Relaxed crystal structures

WReB (P4/mbm), relaxed in r2SCAN:
{"group": "P4/mbm", "cell": {"a": 5.527, "c": 4.657}, "sites": [["W", "4g", 0.1692, 0.6692, 0], ["Re", "4h", 0.6678, 0.1678, 0.5], ["B", "4e", 0, 0, 0.2645]]}

Re2RuOs (P-6m2), relaxed in r2SCAN:
{"group": "P-6m2", "cell": {"a": 2.744, "c": 8.707}, "sites": [["Ru", "1a", 0, 0, 0], ["Os", "1b", 0, 0, 0.5], ["Re", "2h", "1/3", "2/3", 0.2491]]}

ReOsB4 (Pmma), relaxed in r2SCAN:
{"group": "Pmma", "cell": {"a": 7.382, "b": 2.91, "c": 5.037}, "sites": [["Os", "2e", 0.25, 0, 0.1655], ["Re", "2f", 0.25, 0.5, 0.667], ["B", "4i", 0.0511, 0, 0.8324], ["B", "4j", 0.0505, 0.5, 0.334]]}

ReRuB4 (Pmma), relaxed in r2SCAN:
{"group": "Pmma", "cell": {"a": 7.365, "b": 2.905, "c": 5.02}, "sites": [["Ru", "2e", 0.25, 0, 0.1645], ["Re", "2f", 0.25, 0.5, 0.6677], ["B", "4i", 0.0501, 0, 0.8324], ["B", "4j", 0.0503, 0.5, 0.3338]]}

HfReB4 (Pbam), relaxed in r2SCAN:
{"group": "Pbam", "cell": {"a": 5.83, "b": 11.246, "c": 3.507}, "sites": [["Hf", "4g", 0.1293, 0.1506, 0], ["Re", "4g", 0.1419, 0.4063, 0], ["B", "4h", 0.2976, 0.3132, 0.5], ["B", "4h", 0.3675, 0.4705, 0.5], ["B", "4h", 0.3846, 0.049, 0.5], ["B", "4h", 0.4801, 0.195, 0.5]]}

HfWB4 (Pbam), no spin, relaxed in r2SCAN:
{"group": "Pbam", "cell": {"a": 5.901, "b": 11.375, "c": 3.497}, "sites": [["Hf", "4g", 0.1291, 0.1485, 0], ["W", "4g", 0.1362, 0.4116, 0], ["B", "4h", 0.2993, 0.3122, 0.5], ["B", "4h", 0.3707, 0.4688, 0.5], ["B", "4h", 0.3826, 0.0497, 0.5], ["B", "4h", 0.4798, 0.1965, 0.5]]}

ReOsB4 (P-6m2), relaxed in r2SCAN:
{"group": "P-6m2", "cell": {"a": 2.912, "c": 7.378}, "sites": [["Re", "1a", 0, 0, 0], ["Os", "1d", "1/3", "2/3", 0.5], ["B", "2g", 0, 0, 0.2996], ["B", "2h", "1/3", "2/3", 0.1986]]}

ReOsB4 (Pmm2), relaxed in r2SCAN:
{"group": "Pmm2", "cell": {"a": 4.635, "b": 2.897, "c": 4.079}, "sites": [["Os", "1a", 0, 0, 0.154], ["Re", "1d", 0.5, 0.5, 0.8701], ["B", "2e", 0.1974, 0, 0.6446], ["B", "2f", 0.3033, 0.5, 0.387]]}

ReOsB4 (Amm2), relaxed in r2SCAN:
{"group": "Amm2", "cell": {"a": 7.381, "b": 2.908, "c": 15.126}, "sites": [["Re", "2a", 0, 0, 0], ["Re", "2a", 0, 0, 0.3344], ["Re", "2b", 0.5, 0, 0.1119], ["Os", "2a", 0, 0, 0.6677], ["Os", "2b", 0.5, 0, 0.4457], ["Os", "2b", 0.5, 0, 0.7775], ["B", "4c", 0.1989, 0, 0.1114], ["B", "4c", 0.1991, 0, 0.445], ["B", "4c", 0.1991, 0, 0.7788], ["B", "4c", 0.3001, 0, 0.001], ["B", "4c", 0.3007, 0, 0.334], ["B", "4c", 0.3002, 0, 0.667]]}
